Relaxed point defects in Cu2ZnSiTeS3 (Cm)

Each is one defect in a periodic cell, named by the atoms that it adds and removes. Nearby atoms may have rearranged, and its site needn't be the most stable one. Unless it was free, the lattice is the bulk crystal's, which may come from another functional.

One Te vacancy (Cu16S24Si8Te7Zn8), relaxed in HSE06:
63
Lattice="-7.7686 -7.5907 -0.0137 0 -15.1815 0 -7.5937 0 10.9544" pbc="T T T"
Cu -7.764 -16.855 0.042
Cu -7.764 -13.509 0.042
Cu -3.916 -9.658 0.083
Cu -3.916 -5.524 0.083
S -1.973 -13.409 1.194
S -1.973 -1.773 1.194
S -5.841 -17.243 1.309
S -5.841 -13.121 1.309
S -5.899 -9.563 1.349
S -1.949 -9.332 1.299
S -1.949 -5.85 1.299
S -5.899 -5.619 1.349
Zn -6.982 -7.591 2.328
Si -1.711 -15.182 2.451
Zn -1.884 -11.401 2.509
Zn -1.884 -3.781 2.509
Si -5.955 -19.014 2.559
Zn -5.507 -15.182 2.615
Si -5.955 -11.35 2.559
Si -2.042 -7.591 2.618
S -7.683 -19.085 3.848
S -3.427 -15.182 3.825
S -7.683 -11.279 3.848
S -3.735 -7.591 3.842
Te -7.738 -15.182 4.032
Te -3.986 -11.382 4.064
Te -3.986 -3.8 4.064
Cu -11.517 -21.133 5.43
Cu -7.678 -17.343 5.435
Cu -11.477 -16.811 5.437
Cu -11.477 -13.552 5.437
Cu -7.678 -13.021 5.435
Cu -11.517 -9.231 5.43
Cu -7.605 -9.948 5.681
Cu -7.605 -5.234 5.681
S -9.6 -17.239 6.745
S -5.716 -13.437 6.708
S -9.6 -13.124 6.745
S -9.61 -9.617 6.734
S -5.697 -9.314 6.714
S -5.697 -5.868 6.714
S -9.61 -5.566 6.734
S -5.716 -1.745 6.708
Si -9.685 -18.986 8.019
Zn -9.5 -15.182 8.017
Si -5.817 -15.182 7.992
Si -9.685 -11.377 8.019
Zn -5.574 -11.396 7.988
Si -5.828 -7.591 8.025
Zn -5.574 -3.786 7.988
Zn -9.493 -7.591 8.054
S -11.396 -19.021 9.315
S -7.517 -15.182 9.302
S -11.396 -11.342 9.315
S -7.519 -7.591 9.336
Te -11.638 -15.182 9.534
Te -7.702 -11.358 9.511
Te -11.643 -7.591 9.525
Te -7.702 -3.824 9.511
Cu -11.523 -17.339 10.943
Cu -7.593 -13.488 10.937
Cu -11.523 -13.024 10.943
Cu -7.593 -1.694 10.937
